Relaxed crystal structures

Sc2O3 (Pbcn), relaxed in r2SCAN:
{"group": "Pbcn", "cell": {"a": 7.737, "b": 5.327, "c": 5.475}, "sites": [["Sc", "8d", 0.1132, 0.7525, 0.0292], ["O", "8d", 0.8485, 0.6075, 0.1021], ["O", "4c", 0, 0.046, 0.25]]}

Sc2O3 (C2/m), relaxed in r2SCAN:
{"group": "C2/m", "cell": {"a": 11.822, "b": 3.151, "c": 6.753, "beta": 107.21}, "sites": [["Sc", "4i", 0.1383, 0, 0.8221], ["Sc", "4i", 0.3536, 0, 0.6743], ["O", "4i", 0.2099, 0, 0.1457], ["O", "4i", 0.4689, 0, 0.2031], ["O", "4i", 0.8419, 0, 0.4758]]}

In2O3 (C2/m), no spin, relaxed in r2SCAN:
{"group": "C2/m", "cell": {"a": 12.122, "b": 3.306, "c": 6.864, "beta": 106.32}, "sites": [["In", "4i", 0.1331, 0, 0.8246], ["In", "4i", 0.3512, 0, 0.6728], ["O", "4i", 0.2067, 0, 0.1443], ["O", "4i", 0.4731, 0, 0.2032], ["O", "4i", 0.84, 0, 0.4673]]}
